Relaxed point defects in Zn4Mg15O19 (C2/m)

Each is one defect in a periodic cell, named by the atoms that it adds and removes. Nearby atoms may have rearranged, and its site needn't be the most stable one. Unless it was free, the lattice is the bulk crystal's, which may come from another functional.

F in place of one O atom (FMg60O75Zn16, charge -1), relaxed in r2SCAN:
152
Lattice="0 -8.4315 0 9.4368 0 0.0016 2.8357 0 17.9251" pbc="T T T"
O 1.739 -0.003 0.751
Mg 1.899 -6.335 0.909
O 6.588 -6.321 0.904
O 1.813 -4.214 0.878
Mg 6.61 -4.214 0.932
Mg 1.899 -2.095 0.912
O 6.585 -2.111 0.904
Mg 6.598 -0.001 0.948
O 3.816 -6.142 1.824
Zn 3.808 -4.2 1.839
O 3.809 -2.249 1.843
Zn 3.711 -8.402 1.913
Zn 8.498 -6.327 1.882
O 8.511 -4.216 1.887
Zn 8.497 -2.109 1.883
O 8.523 -0.003 1.87
Mg 0.971 -0.003 2.716
O 1.016 -6.345 2.839
Mg 5.69 -6.339 2.795
Mg 0.977 -4.216 2.795
O 1.019 -2.091 2.843
Mg 5.69 -2.095 2.798
O 5.77 -4.217 2.863
O 5.863 -0.006 2.868
Mg 2.88 -6.289 3.722
Mg 2.874 -2.149 3.743
O 7.578 -6.32 3.827
Mg 7.585 -4.219 3.776
O 7.581 -2.118 3.829
Mg 7.624 -0.004 3.781
O 2.814 -4.219 3.857
F 2.77 -0.089 4.3
O 4.729 -6.345 4.675
Mg 9.455 -6.334 4.709
Mg 4.727 -4.217 4.69
O 9.461 -4.223 4.691
O 4.735 -2.097 4.68
Mg 9.456 -2.109 4.713
Mg 4.787 -0.005 4.674
O 9.472 -0.005 4.703
O 1.847 -6.332 5.691
Mg 6.61 -6.326 5.668
Mg 1.883 -4.223 5.684
O 6.576 -4.223 5.668
O 1.838 -2.129 5.711
Mg 6.609 -2.118 5.668
O 6.581 -0.006 5.681
Mg 1.788 -0.005 5.86
Zn 3.768 -6.345 6.594
O 8.496 -6.332 6.626
O 3.78 -4.223 6.617
Zn 8.494 -4.226 6.596
Zn 3.765 -2.095 6.594
O 8.493 -2.114 6.628
Zn 8.46 -0.012 6.616
O 3.781 -0.003 6.69
Mg 5.662 -4.221 7.535
O 5.694 -6.327 7.564
Mg 10.377 -6.307 7.57
O 10.406 -4.225 7.584
O 5.693 -2.115 7.565
Mg 10.376 -2.137 7.573
Mg 5.66 -0.006 7.552
O 10.386 -0.004 7.634
O 2.811 -6.326 8.55
Mg 7.547 -6.325 8.505
Mg 2.839 -4.222 8.505
O 7.532 -4.22 8.535
Mg 7.547 -2.115 8.506
Mg 2.843 -0.006 8.545
O 7.529 -0.004 8.541
O 2.811 -2.117 8.551
Mg 4.7 -6.324 9.426
O 9.431 -6.326 9.417
O 4.721 -4.22 9.401
Mg 9.414 -4.224 9.437
Mg 4.7 -2.115 9.427
O 9.432 -2.12 9.417
O 4.725 -0.004 9.425
Mg 9.411 -0.007 9.446
Mg 1.872 -6.323 10.394
O 6.559 -6.327 10.368
O 1.84 -4.219 10.374
Mg 6.586 -4.221 10.385
Mg 1.872 -2.114 10.395
O 6.559 -2.115 10.368
O 1.841 -0.002 10.381
Mg 6.588 -0.005 10.39
O 3.767 -6.324 11.318
Zn 8.483 -6.33 11.327
Zn 3.767 -4.223 11.323
O 8.483 -4.222 11.32
O 3.767 -2.115 11.319
Zn 8.483 -2.12 11.326
Zn 3.769 -0.006 11.33
O 8.483 -0.007 11.321
Mg 5.663 -6.326 12.249
Mg 5.663 -2.113 12.249
O 10.409 -6.326 12.266
O 5.691 -4.22 12.258
Mg 10.383 -4.22 12.255
O 10.409 -2.114 12.265
O 5.693 -0.004 12.261
Mg 10.382 -0.004 12.253
Mg 2.834 -6.325 13.213
O 7.535 -6.326 13.225
O 2.815 -4.218 13.227
Mg 7.548 -4.218 13.21
Mg 2.833 -2.112 13.213
O 7.536 -2.111 13.224
O 2.813 -0.002 13.216
Mg 7.549 -0.003 13.215
O 4.722 -6.323 14.088
Mg 9.424 -6.327 14.134
Mg 4.705 -4.217 14.133
O 9.441 -4.218 14.095
O 4.722 -2.111 14.089
Mg 9.424 -2.107 14.134
Mg 4.703 -0.001 14.125
O 9.442 -0.002 14.091
O 6.558 -4.217 15.044
Mg 6.594 -6.324 15.091
O 11.278 -6.323 15.058
Mg 11.318 -4.218 15.096
Mg 6.594 -2.111 15.091
O 11.278 -2.112 15.058
O 6.554 -0.002 15.054
Mg 11.306 -0.002 15.085
Zn 3.777 -6.332 16.02
O 8.499 -6.331 15.999
O 3.776 -4.217 15.998
Zn 8.504 -4.212 16.004
Zn 3.777 -2.104 16.021
O 8.5 -2.098 15.999
O 3.757 -0.002 15.959
Zn 8.491 0.001 16.027
O 5.7 -6.317 16.962
Mg 10.382 -6.319 16.965
Mg 5.67 -4.214 16.963
O 10.428 -4.217 16.975
O 5.701 -2.113 16.963
Mg 10.381 -2.113 16.966
Mg 5.659 0 16.96
O 10.409 0 16.973
O 7.599 -4.209 17.822
O 7.563 -8.428 17.891
Mg 7.561 -6.318 17.902
O 12.254 -6.312 17.892
Mg 2.832 -4.216 17.904
Mg 7.558 -2.104 17.907
O 12.253 -2.122 17.893
Mg 12.231 -0.002 17.866

F in place of one O atom (FMg60O75Zn16, charge +1), loosely relaxed in r2SCAN:
152
Lattice="0 -8.4315 0 9.4368 0 0.0016 2.8357 0 17.9251" pbc="T T T"
O 0.003 -6.325 0.014
O 4.714 -4.214 0.017
O 0.004 -2.103 0.014
Mg 1.889 -6.326 0.938
O 6.565 -6.326 0.927
O 1.864 -4.216 0.943
Mg 6.61 -4.216 0.935
Mg 1.889 -2.106 0.938
O 6.565 -2.106 0.925
Mg 6.621 -0.001 0.918
O 1.869 -0.001 0.954
Zn 3.839 -8.429 1.753
O 8.473 -8.43 1.885
O 3.766 -6.368 1.911
Zn 8.481 -6.308 1.888
Zn 3.782 -4.212 1.877
O 8.502 -4.214 1.898
O 3.765 -2.059 1.913
Zn 8.48 -2.12 1.887
Mg 0.865 -8.428 2.771
O 5.667 -8.43 2.842
Mg 5.671 -6.325 2.818
Mg 0.947 -4.213 2.817
O 5.687 -4.214 2.835
O 1.006 -2.078 2.85
Mg 5.672 -2.104 2.817
O 1.008 -6.347 2.851
O 7.543 -6.328 3.802
Mg 2.842 -6.235 3.782
O 2.833 -4.214 3.803
Mg 7.558 -4.216 3.782
Mg 2.84 -2.193 3.784
O 7.545 -2.102 3.803
Mg 7.561 0.001 3.784
F 2.794 0.001 3.889
O 4.709 -6.351 4.668
Mg 9.432 -6.327 4.71
Mg 4.727 -4.216 4.715
O 9.453 -4.218 4.675
O 4.708 -2.082 4.667
Mg 9.435 -2.109 4.711
O 9.476 -0.002 4.667
Mg 4.797 0 4.753
O 1.865 -6.338 5.632
O 6.571 -4.215 5.642
O 1.867 -2.082 5.635
O 6.599 -8.43 5.656
Mg 6.61 -6.316 5.674
Mg 1.876 -4.21 5.678
Mg 6.61 -2.114 5.675
Mg 1.834 -8.426 5.762
O 3.769 -8.429 6.568
Zn 8.488 -8.43 6.628
Zn 3.781 -6.319 6.618
O 8.502 -6.324 6.595
O 3.775 -4.214 6.586
Zn 8.497 -4.214 6.609
Zn 3.782 -2.108 6.618
O 8.501 -2.105 6.595
O 5.703 -6.326 7.543
Mg 5.674 -4.216 7.542
O 10.424 -4.22 7.543
O 5.702 -2.106 7.544
Mg 10.388 -6.322 7.554
Mg 10.387 -2.118 7.553
Mg 5.676 -0.001 7.554
O 10.41 -0.004 7.575
Mg 2.845 -8.429 8.517
O 7.541 -8.43 8.524
O 2.826 -6.322 8.514
Mg 7.564 -6.322 8.509
Mg 2.846 -4.213 8.508
O 7.546 -4.215 8.513
O 2.825 -2.103 8.514
Mg 7.563 -2.108 8.508
O 4.729 -8.43 9.39
Mg 4.713 -6.321 9.429
O 9.45 -6.32 9.398
O 4.731 -4.215 9.39
Mg 9.431 -4.215 9.431
Mg 4.713 -2.109 9.43
O 9.449 -2.11 9.398
Mg 9.428 0.001 9.438
Mg 6.599 -8.431 10.39
Mg 1.883 -6.323 10.388
O 6.573 -6.322 10.364
O 1.857 -4.216 10.364
Mg 6.6 -4.214 10.386
Mg 1.883 -2.109 10.388
O 6.573 -2.107 10.363
O 1.857 0 10.368
Zn 3.776 -8.43 11.327
O 8.496 -8.43 11.32
O 3.779 -6.322 11.317
Zn 8.496 -6.32 11.324
Zn 3.777 -4.214 11.323
O 8.497 -4.214 11.317
O 3.778 -2.106 11.317
Zn 8.495 -2.107 11.324
Mg 5.675 -6.322 12.252
O 10.42 -6.323 12.27
O 5.698 -4.215 12.268
Mg 10.395 -4.216 12.254
Mg 5.675 -2.108 12.251
O 10.419 -2.108 12.27
O 5.697 0.001 12.268
Mg 10.394 0 12.254
Mg 7.559 -8.43 13.207
Mg 2.843 -6.323 13.211
O 7.547 -6.322 13.238
O 2.829 -4.216 13.24
Mg 7.559 -4.214 13.208
Mg 2.842 -2.109 13.21
O 7.546 -2.107 13.238
O 2.827 0 13.242
O 4.73 -6.324 14.119
Mg 9.437 -6.32 14.131
Mg 4.716 -4.216 14.133
O 9.45 -4.215 14.114
O 4.731 -2.108 14.117
Mg 9.436 -2.11 14.131
Mg 4.714 0 14.131
O 9.45 0.001 14.116
O 6.571 -8.43 15.078
Mg 11.323 -8.43 15.095
Mg 6.603 -6.321 15.091
O 11.294 -6.322 15.089
O 6.571 -4.214 15.091
Mg 11.322 -4.214 15.095
Mg 6.603 -2.107 15.091
O 11.294 -2.107 15.088
O 3.785 -8.43 16.041
Zn 8.509 -8.429 15.994
Zn 3.782 -6.318 16.015
O 8.502 -6.313 16.029
O 3.784 -4.214 16.04
Zn 8.505 -4.214 16.006
Zn 3.782 -2.109 16.014
O 8.502 -2.115 16.03
Mg 5.668 0.001 16.949
O 10.423 -8.43 16.994
O 5.704 -6.327 17.006
Mg 10.389 -6.321 16.971
Mg 5.666 -4.216 16.975
O 10.419 -4.214 17.003
O 5.703 -2.104 17.006
Mg 10.39 -2.108 16.971
Mg 2.836 -8.429 17.902
O 7.575 -8.43 17.886
Mg 7.565 -6.312 17.894
Mg 2.841 -4.214 17.914
Mg 7.564 -2.116 17.896

F in place of one O atom (FMg60O75Zn16, charge +1), relaxed in HSE06:
152
Lattice="0 -8.4315 0 9.4368 0 0.0016 2.8357 0 17.9251" pbc="T T T"
O 0.001 -6.324 0.005
O 4.718 -4.215 0.008
O 0.002 -2.104 0.005
Mg 1.891 -6.319 0.921
O 6.575 -6.327 0.933
O 1.851 -4.218 0.933
Mg 6.605 -4.216 0.933
Mg 1.892 -2.117 0.92
O 6.573 -2.105 0.935
O 1.866 -0.003 0.902
Mg 6.601 0 0.923
O 3.767 -6.326 1.897
Zn 8.491 -6.321 1.881
Zn 3.773 -4.216 1.887
O 8.495 -4.214 1.905
O 3.767 -2.105 1.898
Zn 8.491 -2.108 1.88
Zn 3.782 0.001 1.874
O 8.5 0 1.923
Mg 1.003 -8.428 2.72
O 5.675 -8.429 2.835
Mg 5.662 -6.314 2.811
Mg 0.958 -4.214 2.805
O 5.704 -4.213 2.847
Mg 5.662 -2.113 2.813
O 0.974 -6.341 2.854
O 0.974 -2.084 2.854
Mg 7.475 -0.001 3.734
O 7.562 -6.352 3.819
Mg 2.842 -6.324 3.778
O 2.817 -4.215 3.81
Mg 7.549 -4.217 3.772
Mg 2.84 -2.107 3.781
O 7.565 -2.081 3.82
O 2.796 0.001 3.82
F 9.478 -8.426 4.6
O 4.731 -6.33 4.689
Mg 9.432 -6.236 4.705
Mg 4.713 -4.216 4.708
O 9.443 -4.217 4.689
Mg 9.434 -2.2 4.706
O 4.731 -2.103 4.69
Mg 4.713 -0.001 4.709
O 1.835 -6.347 5.636
O 1.835 -2.076 5.639
O 6.614 0 5.646
Mg 1.976 -8.428 5.718
Mg 6.603 -6.326 5.671
Mg 1.893 -4.213 5.67
O 6.593 -4.216 5.651
Mg 6.603 -2.105 5.672
O 8.507 -6.37 6.578
Zn 3.792 -6.313 6.615
O 3.771 -4.215 6.596
Zn 8.487 -4.217 6.627
Zn 3.793 -2.116 6.616
O 8.509 -2.063 6.577
O 3.799 0.001 6.609
Zn 8.426 -0.001 6.754
Mg 10.391 -6.33 7.54
Mg 5.67 -4.217 7.541
O 10.406 -4.218 7.534
Mg 10.391 -2.106 7.542
O 10.4 -0.002 7.52
O 5.709 -6.327 7.553
O 5.71 -2.107 7.555
Mg 5.657 -0.001 7.557
Mg 2.842 -8.429 8.518
O 2.826 -6.324 8.504
Mg 7.554 -6.312 8.527
Mg 2.839 -4.213 8.507
O 7.549 -4.214 8.506
O 2.826 -2.102 8.504
Mg 7.555 -2.118 8.528
O 7.528 -8.43 8.555
O 4.724 -8.43 9.402
Mg 4.711 -6.32 9.437
O 9.445 -6.326 9.388
O 4.731 -4.214 9.39
Mg 9.434 -4.214 9.433
Mg 4.71 -2.109 9.438
O 9.445 -2.102 9.389
Mg 9.434 -8.43 9.46
Mg 1.882 -6.323 10.387
O 6.575 -6.319 10.368
O 1.855 -4.217 10.357
Mg 6.597 -4.216 10.397
Mg 1.882 -2.112 10.386
O 6.575 -2.114 10.367
O 1.855 -0.001 10.358
Mg 6.593 -0.001 10.405
O 3.776 -6.322 11.311
Zn 8.496 -6.323 11.334
Zn 3.777 -4.215 11.325
O 8.497 -4.216 11.311
O 3.775 -2.108 11.313
Zn 8.496 -2.109 11.334
Zn 3.777 0.001 11.331
O 8.497 0.001 11.322
O 5.696 -8.431 12.272
Mg 5.673 -6.321 12.259
O 10.415 -6.324 12.266
O 5.696 -4.215 12.27
Mg 10.393 -4.216 12.257
Mg 5.673 -2.109 12.258
O 10.415 -2.108 12.266
Mg 10.393 0 12.26
Mg 2.84 -6.323 13.211
O 7.546 -6.323 13.238
O 2.826 -4.216 13.233
Mg 7.559 -4.216 13.216
Mg 2.839 -2.109 13.212
O 7.546 -2.109 13.237
O 2.825 0 13.233
Mg 7.561 0 13.216
O 4.729 -6.323 14.113
Mg 9.435 -6.322 14.14
Mg 4.714 -4.215 14.137
O 9.449 -4.215 14.115
O 4.729 -2.108 14.113
Mg 9.434 -2.109 14.14
Mg 4.715 0 14.137
O 9.45 0 14.118
O 6.576 -8.43 15.083
Mg 6.602 -6.321 15.098
O 11.293 -6.323 15.086
O 6.574 -4.214 15.088
Mg 11.319 -4.215 15.098
Mg 6.602 -2.107 15.098
O 11.293 -2.107 15.088
Mg 11.318 0.001 15.098
Zn 3.78 -6.323 16.012
O 8.501 -6.322 16.035
O 3.781 -4.216 16.033
Zn 8.499 -4.215 16.017
Zn 3.78 -2.109 16.012
O 8.501 -2.108 16.035
O 3.78 0 16.028
Zn 8.499 0.001 16.014
Mg 5.672 -8.43 16.962
O 5.699 -6.319 16.999
Mg 10.387 -6.321 16.973
Mg 5.669 -4.214 16.973
O 10.417 -4.215 17.005
O 5.7 -2.109 16.998
Mg 10.386 -2.109 16.974
O 10.419 0.001 17.008
Mg 2.838 -8.429 17.901
Mg 7.556 -6.322 17.913
Mg 2.835 -4.214 17.911
Mg 7.555 -2.109 17.914
O 7.556 0 17.924

F in place of one O atom (FMg60O75Zn16, atomic moments summing to 0.6 μB), relaxed in HSE06:
152
Lattice="0 -8.4315 0 9.4368 0 0.0016 2.8357 0 17.9251" pbc="T T T"
O 1.87 -8.43 0.88
Mg 6.61 -8.43 0.924
Mg 1.896 -6.307 0.915
O 6.575 -6.322 0.921
O 1.857 -4.214 0.908
Mg 6.609 -4.214 0.935
Mg 1.896 -2.12 0.914
O 6.575 -2.106 0.921
O 3.77 -6.323 1.878
Zn 8.497 -6.325 1.889
Zn 3.774 -4.215 1.891
O 8.489 -4.215 1.886
O 3.77 -2.106 1.878
Zn 8.497 -2.105 1.889
Zn 3.793 0.001 1.881
O 8.493 0.001 1.877
Mg 1.016 0 2.687
O 0.982 -6.329 2.817
Mg 5.66 -6.318 2.816
Mg 0.958 -4.216 2.799
O 5.7 -4.216 2.829
O 0.982 -2.102 2.818
Mg 5.66 -2.114 2.816
O 5.686 0 2.817
O 2.812 -8.43 3.799
Mg 7.484 -8.43 3.765
Mg 2.83 -6.324 3.775
O 7.555 -6.346 3.814
O 2.816 -4.214 3.802
Mg 7.544 -4.215 3.784
Mg 2.831 -2.105 3.775
O 7.555 -2.083 3.814
F 9.548 -8.426 4.415
Mg 4.69 -8.431 4.706
O 4.71 -6.32 4.679
Mg 9.421 -6.248 4.721
Mg 4.702 -4.215 4.709
O 9.455 -4.215 4.652
Mg 9.42 -2.182 4.722
O 4.711 -2.109 4.679
O 1.829 -6.349 5.643
O 6.545 -4.215 5.639
O 1.828 -2.081 5.643
O 6.508 0.001 5.639
Mg 6.59 -6.327 5.677
Mg 1.88 -4.216 5.677
Mg 6.59 -2.104 5.677
Mg 1.936 0.001 5.727
O 3.775 -8.431 6.617
Zn 3.781 -6.318 6.617
O 8.484 -6.26 6.619
O 3.766 -4.215 6.603
Zn 8.476 -4.216 6.642
O 8.484 -2.172 6.62
Zn 3.78 -2.112 6.616
Zn 8.447 0 6.716
Mg 5.669 -4.215 7.545
Mg 5.657 0.001 7.545
O 10.462 -8.43 7.608
O 5.693 -6.322 7.565
Mg 10.387 -6.325 7.551
O 10.438 -4.214 7.569
O 5.692 -2.108 7.565
Mg 10.387 -2.104 7.551
O 2.832 -6.32 8.532
Mg 7.552 -6.308 8.52
Mg 2.842 -4.216 8.507
O 2.832 -2.112 8.532
Mg 7.552 -2.123 8.52
Mg 2.853 -0.001 8.527
O 7.525 -4.215 8.569
O 7.532 0.001 8.555
Mg 4.713 -6.319 9.434
O 9.446 -6.325 9.417
O 4.725 -4.215 9.413
Mg 9.432 -4.216 9.435
Mg 4.713 -2.11 9.434
O 9.446 -2.108 9.417
O 4.729 0.001 9.415
Mg 9.442 0 9.447
O 1.864 -8.43 10.391
Mg 6.598 -8.431 10.399
Mg 1.886 -6.32 10.392
O 6.572 -6.326 10.383
O 1.857 -4.214 10.378
Mg 6.597 -4.215 10.4
Mg 1.886 -2.108 10.392
O 6.573 -2.104 10.383
O 3.781 -6.322 11.327
Zn 8.499 -6.322 11.326
Zn 3.777 -4.215 11.322
O 8.499 -4.215 11.334
O 3.781 -2.109 11.327
Zn 8.499 -2.108 11.326
Zn 3.778 0 11.328
O 8.5 0.001 11.331
Mg 5.676 -6.324 12.259
O 10.419 -6.323 12.278
O 5.7 -4.216 12.277
Mg 10.395 -4.215 12.259
Mg 5.676 -2.108 12.259
O 10.419 -2.108 12.278
O 5.698 0 12.278
Mg 10.397 0 12.262
O 2.83 -8.43 13.242
Mg 7.562 -8.43 13.215
Mg 2.844 -6.321 13.212
O 7.549 -6.323 13.241
O 2.83 -4.215 13.239
Mg 7.563 -4.214 13.215
Mg 2.844 -2.108 13.213
O 7.549 -2.106 13.241
O 4.733 -6.323 14.115
Mg 9.437 -6.322 14.14
Mg 4.718 -4.215 14.136
O 9.452 -4.215 14.119
O 4.733 -2.108 14.115
Mg 9.437 -2.109 14.14
Mg 4.718 0.001 14.137
O 9.451 0 14.117
Mg 6.606 -6.322 15.097
O 11.295 -6.323 15.084
O 6.579 -4.215 15.082
Mg 11.323 -4.215 15.098
Mg 6.606 -2.108 15.097
O 11.295 -2.108 15.084
O 6.578 0.001 15.082
Mg 11.322 0.001 15.095
O 3.784 -8.43 16.02
Zn 8.503 -8.43 16.017
Zn 3.783 -6.322 16.013
O 8.504 -6.322 16.028
O 3.785 -4.215 16.024
Zn 8.503 -4.215 16.021
Zn 3.783 -2.108 16.013
O 8.504 -2.108 16.027
O 5.706 -6.321 16.985
Mg 10.389 -6.322 16.976
Mg 5.674 -4.216 16.969
O 10.421 -4.216 16.993
O 5.706 -2.111 16.985
Mg 10.389 -2.11 16.977
Mg 5.676 0 16.965
O 10.42 0 16.987
O 2.841 -6.324 17.911
Mg 7.559 -6.322 17.914
Mg 2.835 -4.216 17.912
O 7.557 -4.216 17.918
O 2.841 -2.107 17.911
Mg 7.559 -2.11 17.914
Mg 2.834 0 17.893
O 7.56 0 17.911

F in place of one O atom (FMg60O75Zn16, charge -1), relaxed in HSE06:
152
Lattice="0 -8.4315 0 9.4368 0 0.0016 2.8357 0 17.9251" pbc="T T T"
O 1.882 -8.421 0.846
Mg 6.611 -8.423 0.926
Mg 1.9 -6.283 0.904
O 6.573 -6.312 0.913
O 1.863 -4.192 0.893
Mg 6.607 -4.207 0.945
Mg 1.897 -2.114 0.909
O 6.569 -2.102 0.914
O 8.479 -8.425 1.794
Zn 3.803 -8.421 1.887
O 3.773 -6.318 1.867
Zn 8.502 -6.326 1.908
Zn 3.771 -4.206 1.906
O 8.482 -4.201 1.875
O 3.764 -2.094 1.872
Zn 8.495 -2.086 1.912
Mg 1.044 -8.42 2.623
O 5.682 -8.423 2.808
O 1.005 -6.273 2.757
Mg 5.656 -6.308 2.824
Mg 0.947 -4.197 2.806
O 5.686 -4.203 2.82
O 0.978 -2.083 2.808
Mg 5.654 -2.101 2.826
O 2.792 -8.424 3.788
Mg 7.482 -8.421 3.81
Mg 2.808 -6.315 3.779
O 7.519 -6.314 3.801
O 2.809 -4.202 3.797
Mg 7.536 -4.209 3.799
Mg 2.809 -2.096 3.79
O 7.535 -2.088 3.81
F 9.475 -8.202 4.152
O 9.453 -4.209 4.64
Mg 4.643 -8.427 4.717
O 4.68 -6.312 4.667
Mg 9.399 -6.259 4.74
Mg 4.684 -4.212 4.72
O 4.689 -2.111 4.671
Mg 9.382 -2.149 4.802
O 6.407 -8.419 5.621
O 6.504 -4.221 5.63
O 1.825 -6.335 5.652
Mg 6.573 -6.338 5.686
Mg 1.862 -4.219 5.694
O 1.842 -2.106 5.663
Mg 6.582 -2.093 5.696
Mg 1.856 -0.004 5.778
Zn 8.579 -0.054 6.547
O 3.747 -8.429 6.63
Zn 3.767 -6.325 6.622
O 8.46 -6.2 6.644
O 3.761 -4.22 6.616
Zn 3.768 -2.109 6.626
Zn 8.458 -4.252 6.67
O 8.438 -2.326 6.695
Mg 5.669 -4.222 7.55
Mg 5.68 -0.003 7.534
O 5.679 -6.326 7.579
Mg 10.38 -6.346 7.57
O 10.455 -4.229 7.601
O 5.673 -2.115 7.58
Mg 10.373 -2.098 7.572
O 10.544 -8.425 7.746
Mg 7.554 -6.337 8.512
Mg 2.842 -4.221 8.516
Mg 7.549 -2.124 8.522
O 2.849 -6.311 8.564
O 7.501 -4.237 8.622
O 2.844 -2.127 8.564
Mg 2.884 -0.003 8.558
O 7.534 -0.008 8.559
Mg 4.717 -6.32 9.442
O 9.443 -6.324 9.445
O 4.723 -4.219 9.434
Mg 9.424 -4.223 9.438
Mg 4.715 -2.118 9.443
O 9.445 -2.12 9.45
O 4.738 -0.004 9.434
Mg 9.439 -0.005 9.442
Mg 1.885 -6.326 10.399
O 6.567 -6.337 10.403
O 1.855 -4.218 10.402
Mg 6.594 -4.225 10.412
Mg 1.885 -2.11 10.401
O 6.568 -2.109 10.401
O 1.879 -0.002 10.441
Mg 6.603 -0.006 10.394
O 3.782 -6.322 11.348
Zn 8.495 -6.324 11.323
Zn 3.772 -4.218 11.324
O 3.782 -2.113 11.348
Zn 8.496 -2.112 11.326
Zn 3.78 -0.002 11.338
O 8.499 -0.002 11.348
O 8.497 -4.218 11.359
Mg 5.673 -6.327 12.265
O 10.417 -6.322 12.294
O 5.698 -4.218 12.292
Mg 10.391 -4.216 12.264
Mg 5.673 -2.109 12.264
O 10.418 -2.111 12.296
O 5.697 -0.003 12.29
Mg 10.394 0 12.269
Mg 7.562 -8.43 13.216
Mg 2.841 -6.32 13.218
Mg 7.563 -4.215 13.221
Mg 2.842 -2.107 13.219
O 2.829 -8.429 13.26
O 7.545 -6.323 13.251
O 2.827 -4.214 13.252
O 7.545 -2.105 13.251
Mg 4.715 -8.43 14.141
O 9.448 -8.429 14.122
O 4.732 -6.322 14.125
Mg 9.434 -6.319 14.143
Mg 4.715 -4.214 14.14
O 9.45 -4.214 14.129
O 4.732 -2.107 14.124
Mg 9.435 -2.107 14.144
O 6.578 -8.427 15.083
Mg 11.319 -8.428 15.096
Mg 6.607 -6.317 15.099
O 11.291 -6.318 15.086
O 6.577 -4.211 15.084
Mg 11.321 -4.212 15.104
Mg 6.607 -2.105 15.099
O 11.292 -2.106 15.088
O 3.784 -8.427 16.016
Zn 8.505 -8.426 16.02
Zn 3.78 -6.316 16.018
O 8.502 -6.316 16.029
O 3.785 -4.21 16.024
Zn 8.503 -4.21 16.028
Zn 3.78 -2.106 16.019
O 8.502 -2.105 16.029
Mg 5.681 -8.424 16.96
O 10.413 -8.425 16.968
O 5.71 -6.311 16.98
Mg 10.388 -6.313 16.981
Mg 5.676 -4.206 16.969
O 10.418 -4.208 16.993
O 5.711 -2.103 16.979
Mg 10.387 -2.104 16.982
Mg 2.828 -8.424 17.878
O 7.562 -8.424 17.904
O 2.841 -6.312 17.896
Mg 7.561 -6.313 17.919
O 7.556 -4.207 17.915
Mg 12.268 -4.207 17.921
O 2.842 -2.104 17.901
Mg 7.559 -2.102 17.92
